Relaxed point defects in Ca2Ga2O5 (Ima2)

Each is one defect in a periodic cell, named by the atoms that it adds and removes. Nearby atoms may have rearranged, and its site needn't be the most stable one. Unless it was free, the lattice is the bulk crystal's, which may come from another functional.

Co in place of one Ga atom (Ca20CoGa19O50), loosely relaxed in r2SCAN:
90
Lattice="-7.292 2.785 8.027 7.292 2.785 8.027 -7.292 8.3551 -2.6757" pbc="T T T"
O -2.047 3.166 -0.241
O -5.315 8.691 -0.186
Co -7.294 8.354 -0.082
O -7.087 6.99 1.248
O -0.195 1.41 1.286
O -7.497 9.713 1.253
O -3.641 7.663 2.051
O -5.243 5.187 2.429
O -2.054 5.171 2.425
Ca -8.831 8.206 2.598
Ca -5.749 8.499 2.594
Ca -1.551 2.915 2.657
Ca -1.566 8.508 2.664
Ga -3.644 5.956 2.85
O 0.207 4.194 3.939
O -7.084 6.941 3.923
O -0.218 6.932 3.938
O -7.5 9.774 3.927
O -3.639 6.251 4.727
O -10.95 10.462 4.731
O 2.057 2.397 5.105
O -5.237 3.169 5.087
O -2.05 3.162 5.11
O -9.342 7.969 5.106
O -5.24 8.739 5.104
O -2.056 8.757 5.122
Ga 0.011 2.789 5.272
Ca -5.728 5.411 5.328
Ca -1.559 5.408 5.336
Ca -8.852 5.726 5.335
Ca 1.563 5.726 5.332
Ga -7.285 8.357 5.252
Ga -0.011 8.351 5.269
Ca -5.723 10.983 5.331
Ca -1.545 11.005 5.383
Ga -3.65 2.391 5.53
Ga 3.652 3.174 5.526
Ga -3.648 7.96 5.523
Ga -10.935 8.747 5.515
O -7.499 4.145 6.634
O 0.216 4.162 6.621
O -7.079 6.985 6.603
O -0.208 6.994 6.62
O -7.491 9.729 6.612
O 0.194 9.734 6.633
O 3.655 3.467 7.402
O -3.638 7.674 7.403
O -10.941 9.036 7.395
O -5.234 5.173 7.795
O -2.052 5.18 7.778
O 2.053 5.963 7.786
O -5.195 10.741 7.774
O -1.979 10.801 7.84
O -9.387 11.534 7.766
Ga -7.28 5.57 7.94
Ga -7.293 11.138 7.943
Ca -1.562 2.936 8.003
Ga 0 5.574 7.95
Ca -8.852 8.197 8.001
Ca 1.553 8.22 8.004
Ca -5.725 8.508 8.006
Ca -1.543 8.538 8.008
Ca -5.749 2.924 8.059
Ga 3.646 5.178 8.195
Ga -3.641 5.967 8.204
Ga -10.962 10.731 8.207
Ga -3.623 11.549 8.212
O 0.204 4.197 9.3
O -7.082 6.934 9.284
O -0.21 6.937 9.299
O -7.5 9.77 9.284
O -7.089 12.498 9.297
O 3.649 4.887 10.072
O -3.656 6.246 10.082
O -3.649 11.822 10.084
O -2.057 8.738 10.447
O -5.241 8.743 10.464
Ga -7.294 8.349 10.617
Ga -0.009 8.348 10.626
Ca -5.751 5.383 10.682
Ca -1.568 5.414 10.691
Ca 1.56 5.725 10.686
Ca -5.733 10.984 10.691
Ga -3.649 7.956 10.877
O -0.211 6.985 11.982
O -7.082 12.553 11.982
O -3.643 7.671 12.755
O -2.053 5.178 13.118
O -5.245 10.758 13.143
Ga -0.002 5.565 13.307

Co in place of one Ga atom (Ca20CoGa19O50, charge +2, atomic moments summing to 1.9 μB), loosely relaxed in r2SCAN:
90
Lattice="-7.292 2.785 8.027 7.292 2.785 8.027 -7.292 8.3551 -2.6757" pbc="T T T"
O -2.024 3.144 -0.209
O -5.335 8.717 -0.219
Co -7.291 8.354 -0.09
O -7.073 7.054 1.218
O -7.494 9.621 1.189
O -0.213 1.342 1.306
O -3.658 7.674 2.049
O -5.271 5.205 2.422
O -2.062 5.199 2.409
Ca -1.576 2.982 2.619
Ca -8.864 8.184 2.681
Ca -5.717 8.499 2.676
Ca -1.568 8.488 2.652
Ga -3.66 5.963 2.843
O 0.202 4.161 3.921
O -7.093 6.947 3.897
O -0.211 6.907 3.944
O -7.501 9.771 3.881
O -3.644 6.26 4.716
O -10.923 10.457 4.713
O 2.026 2.393 5.055
O -2.02 3.128 5.051
O -5.235 3.158 5.123
O -9.341 7.965 5.121
O -5.236 8.75 5.086
Ga -0.02 8.321 5.249
O -2.031 8.745 5.167
Ga 0.02 2.83 5.297
Ca -5.722 5.411 5.323
Ca -1.57 5.41 5.334
Ca 1.575 5.732 5.336
Ga -7.282 8.363 5.254
Ca -1.583 11 5.292
Ca -8.863 5.713 5.358
Ca -5.722 11 5.359
Ga -3.629 2.384 5.514
Ga 3.63 3.168 5.507
Ga -3.649 7.962 5.525
Ga -10.935 8.756 5.521
O 0.214 4.189 6.626
O -7.072 6.991 6.589
O -0.195 7.047 6.647
O -7.488 9.747 6.591
O -7.482 4.139 6.664
O 0.201 9.83 6.674
O 3.63 3.473 7.379
O -3.657 7.669 7.398
O -10.959 9.042 7.397
O -5.25 5.181 7.835
O -2.048 5.195 7.753
O 2.052 5.949 7.798
O -5.18 10.742 7.767
O -1.957 10.776 7.815
O -9.406 11.536 7.774
Ga -7.267 5.593 7.917
Ga -7.292 11.138 7.948
Ca -5.712 2.941 7.974
Ca -1.566 2.949 8.024
Ga -0.006 5.581 7.963
Ca -8.861 8.206 7.99
Ca 1.573 8.165 8.02
Ca -5.725 8.512 8.008
Ca -1.586 8.478 8.025
Ga 3.648 5.172 8.195
Ga -3.638 5.966 8.199
Ga -10.971 10.72 8.214
Ga -3.615 11.557 8.212
O 0.191 4.214 9.321
O -7.09 6.902 9.291
O -0.214 6.958 9.308
O -7.49 9.755 9.271
O -7.091 12.48 9.324
O 3.659 4.882 10.072
O -3.627 6.254 10.073
O -3.634 11.81 10.076
O -2.039 8.739 10.435
O -5.243 8.729 10.465
Ga -7.292 8.347 10.61
Ca -5.706 5.449 10.656
Ca -1.566 5.407 10.714
Ca 1.567 5.714 10.698
Ga -0.023 8.316 10.658
Ca -5.722 10.978 10.69
Ga -3.638 7.961 10.87
O -0.213 6.973 12.013
O -7.088 12.548 12.024
O -3.644 7.663 12.742
O -2.054 5.169 13.172
O -5.267 10.787 13.18
Ga 0 5.552 13.318

Co in place of one Ga atom (Ca20CoGa19O50, charge -2, atomic moments summing to 2 μB), loosely relaxed in r2SCAN:
90
Lattice="-7.292 2.785 8.027 7.292 2.785 8.027 -7.292 8.3551 -2.6757" pbc="T T T"
O -2.062 3.21 -0.261
O -5.273 8.729 -0.251
Ga -7.409 8.336 -0.111
O -0.372 1.384 1.258
O -7.125 6.986 1.26
O -3.645 7.712 2
O -5.22 5.211 2.378
O -2.071 5.21 2.373
Ca -8.871 8.156 2.638
Ca -5.751 8.516 2.596
Ca -1.582 2.965 2.661
Ga -3.645 6.005 2.807
O -0.243 1.361 3.923
O 0.221 4.182 3.918
O -7.084 6.927 3.933
O -0.208 6.92 3.938
O -7.571 9.769 3.912
O -3.645 6.283 4.653
O -10.936 10.462 4.725
O -5.256 8.729 4.999
O -2.035 8.729 4.996
O -5.22 3.229 5.098
O -2.071 3.231 5.091
O -9.349 7.968 5.07
Ga 0.007 2.79 5.242
Ga 3.647 3.216 5.231
Ga -7.279 8.375 5.246
Ga -0.012 8.375 5.246
Ca -5.686 10.974 5.179
Ca -1.605 10.974 5.184
O 1.997 2.397 5.282
Ca -8.805 5.741 5.35
Ca 1.514 5.741 5.348
Ca -5.68 5.469 5.437
Ca -1.612 5.47 5.442
Ga -3.644 2.421 5.532
Ga -3.645 7.993 5.476
Ga -10.937 8.741 5.501
O -7.475 4.163 6.598
O 0.184 4.168 6.594
O -7.095 7.015 6.606
O -0.196 7.019 6.61
O -7.485 9.735 6.589
O 0.195 9.742 6.584
O 3.648 3.479 7.328
O -3.645 7.668 7.28
O -10.937 9.058 7.372
O 2.063 5.994 7.768
O -5.204 10.658 7.835
O -2.089 10.656 7.823
O -9.31 11.514 7.772
Co -3.647 5.602 7.926
Ga -7.174 11.121 7.916
Ca -5.749 2.967 8.019
Ca -1.541 2.966 8.023
O -5.449 5.252 8.013
O -1.843 5.252 8.008
Ga -7.372 5.567 7.964
Ga 0.08 5.567 7.964
Ca -8.828 8.247 7.986
Ca 1.536 8.246 7.984
Ca -5.638 8.366 8.048
Ga 3.647 5.147 8.129
Ca -1.653 8.365 8.052
Ga -10.937 10.783 8.148
Ga -3.645 11.519 8.178
O 0.374 4.163 9.28
O -7.171 6.962 9.297
O -0.119 6.956 9.301
O -7.46 9.777 9.292
O 3.647 4.863 10.04
O -3.644 11.858 10.065
Ca -5.721 5.423 10.535
Ca -1.572 5.424 10.539
O -5.206 8.665 10.466
O -2.088 8.663 10.463
Ga -7.321 8.348 10.624
Ga 0.033 8.347 10.623
Ca -8.832 11.301 10.625
Ca 1.584 5.749 10.687
Ca -5.712 10.943 10.663
O -3.647 6.07 11.128
Ga -3.646 7.926 11.078
O 0.242 4.153 11.944
O -7.013 12.549 11.935
O -0.216 6.975 11.95
O -3.646 7.901 12.995
O -5.236 10.755 13.103
O -1.996 5.182 13.302
Ga -0.007 5.575 13.269

Co in place of one Ga atom (Ca20CoGa19O50, charge -1, atomic moments summing to 3 μB), loosely relaxed in r2SCAN:
90
Lattice="-7.292 2.785 8.027 7.292 2.785 8.027 -7.292 8.3551 -2.6757" pbc="T T T"
O -2.072 3.2 -0.274
O -5.134 8.779 -0.274
Co -7.293 8.353 -0.079
O -0.217 1.479 1.247
O -7.074 6.928 1.305
O -3.629 7.654 2.047
O -5.22 5.156 2.445
O -2.05 5.162 2.44
Ca -8.834 8.208 2.596
Ca -5.749 8.496 2.594
Ca 1.532 2.579 2.66
Ca -1.557 2.905 2.674
Ca -1.558 8.514 2.666
Ga -3.638 5.951 2.854
O -0.212 6.94 3.941
O -0.221 1.423 3.982
O 0.213 4.218 3.953
O -7.068 6.935 3.952
O -7.5 9.773 3.958
O -3.642 6.25 4.729
O -10.953 10.457 4.734
O 2.065 2.393 5.132
O -5.24 3.18 5.088
O -2.072 3.196 5.136
O -9.346 7.969 5.082
O -5.236 8.741 5.122
O -2.063 8.747 5.076
Ga 0.004 2.79 5.281
Ca -5.73 5.415 5.34
Ca -1.557 5.422 5.338
Ca -8.856 5.729 5.323
Ca 1.559 5.715 5.341
Ga 0.001 8.346 5.262
Ga -7.293 8.352 5.26
Ca -5.726 10.98 5.324
Ca -1.546 10.99 5.421
Ga -3.659 2.398 5.537
Ga 3.659 3.173 5.532
Ga -3.641 7.962 5.525
Ga -10.937 8.739 5.516
O 0.212 4.148 6.624
O -7.519 4.155 6.612
O -7.086 6.986 6.614
O -0.216 6.963 6.611
O -7.504 9.708 6.621
O 0.22 9.66 6.597
O 3.658 3.475 7.407
O -3.63 7.668 7.401
O -10.919 9.024 7.394
O -2.16 10.712 7.747
O -5.226 5.184 7.753
O -2.055 5.164 7.796
O 2.054 5.969 7.772
O -5.28 10.755 7.794
O -9.306 11.519 7.775
Ga -7.294 5.578 7.937
Ga 0 5.569 7.949
Ga -7.293 11.139 7.947
Ca -1.561 2.927 8.007
Ca -8.842 8.204 8.018
Ca 1.558 8.229 8.021
Ca -5.723 8.506 8.003
Ca -1.531 8.557 8.016
Ca -5.747 2.937 8.096
Ga 3.645 5.188 8.197
Ga -3.643 5.963 8.205
Ga -10.896 10.738 8.194
Ga -3.688 11.538 8.198
O 0.223 4.191 9.283
O -0.208 6.914 9.306
O -7.078 6.964 9.282
O -7.513 9.778 9.304
O 3.63 4.895 10.072
O -3.66 6.249 10.08
O -3.657 11.837 10.077
O -2.066 8.738 10.474
O -5.237 8.755 10.45
Ga -0.002 8.345 10.632
Ga -7.289 8.354 10.622
Ca -1.567 5.415 10.687
Ca 1.551 5.718 10.689
Ca -5.735 10.99 10.684
Ga -3.658 7.954 10.877
O 0.21 4.161 11.968
O -0.215 6.988 11.975
O -7.07 12.555 11.961
O -3.65 7.667 12.757
O -2.057 5.176 13.101
O -5.221 10.724 13.11
Ga 0.002 5.571 13.309

Co in place of one Ga atom (Ca20CoGa19O50, charge +1, atomic moments summing to 1 μB), relaxed in r2SCAN:
90
Lattice="-7.292 2.785 8.027 7.292 2.785 8.027 -7.292 8.3551 -2.6757" pbc="T T T"
O -2.034 3.151 -0.222
O -5.328 8.706 -0.197
Co -7.293 8.353 -0.09
O -7.082 7.034 1.219
O -7.502 9.671 1.222
O -0.201 1.356 1.305
O -3.648 7.669 2.049
O -5.258 5.199 2.421
O -2.057 5.181 2.418
Ca -1.564 2.941 2.648
Ca -8.851 8.203 2.637
Ca -5.731 8.508 2.632
Ca -1.567 8.499 2.657
Ga -3.651 5.959 2.844
O 0.204 4.177 3.932
O -7.087 6.949 3.9
O -0.214 6.918 3.942
O -7.502 9.774 3.902
O -3.644 6.252 4.719
O -10.934 10.458 4.722
O 2.044 2.402 5.088
O -5.237 3.166 5.108
O -2.038 3.153 5.086
O -9.341 7.966 5.113
O -5.24 8.742 5.093
O -2.045 8.744 5.135
Ga 0.014 2.806 5.281
Ca -5.726 5.412 5.325
Ca -1.565 5.412 5.337
Ca -8.856 5.72 5.349
Ca 1.569 5.728 5.334
Ga -0.015 8.338 5.261
Ga -7.285 8.361 5.25
Ca -5.723 10.99 5.345
Ca -1.564 10.992 5.336
Ga -3.64 2.39 5.523
Ga 3.643 3.176 5.521
Ga -3.65 7.959 5.521
Ga -10.935 8.75 5.517
O 0.214 4.176 6.622
O -7.077 6.987 6.593
O -0.201 7.024 6.634
O -7.49 9.738 6.6
O -7.492 4.139 6.656
O 0.2 9.785 6.653
O 3.644 3.47 7.395
O -3.65 7.669 7.398
O -10.946 9.038 7.395
O -5.244 5.175 7.812
O -2.05 5.191 7.77
O 2.054 5.958 7.793
O -5.187 10.741 7.771
O -1.965 10.786 7.826
O -9.397 11.534 7.77
Ga -7.273 5.579 7.928
Ga -7.293 11.138 7.945
Ca -5.728 2.927 8.014
Ca -1.564 2.945 8.011
Ga -0.002 5.578 7.956
Ca -8.856 8.198 7.995
Ca 1.565 8.197 8.006
Ca -5.727 8.51 8.006
Ca -1.569 8.509 8.01
Ga 3.647 5.174 8.199
Ga -3.643 5.966 8.203
Ga -10.968 10.726 8.208
Ga -3.616 11.55 8.212
O 0.2 4.209 9.312
O -7.085 6.906 9.292
O -0.212 6.955 9.301
O -7.496 9.759 9.277
O -7.09 12.488 9.312
O 3.653 4.884 10.076
O -3.642 6.25 10.079
O -3.646 11.819 10.081
O -2.046 8.741 10.439
O -5.242 8.733 10.464
Ga -7.294 8.345 10.614
Ga -0.016 8.335 10.639
Ca -5.725 5.414 10.682
Ca -1.567 5.409 10.703
Ca 1.564 5.722 10.694
Ca -5.727 10.979 10.691
Ga -3.641 7.959 10.873
O -0.211 6.982 11.998
O -7.084 12.549 12.003
O -3.64 7.67 12.749
O -2.052 5.176 13.147
O -5.255 10.77 13.16
Ga -0.001 5.559 13.314
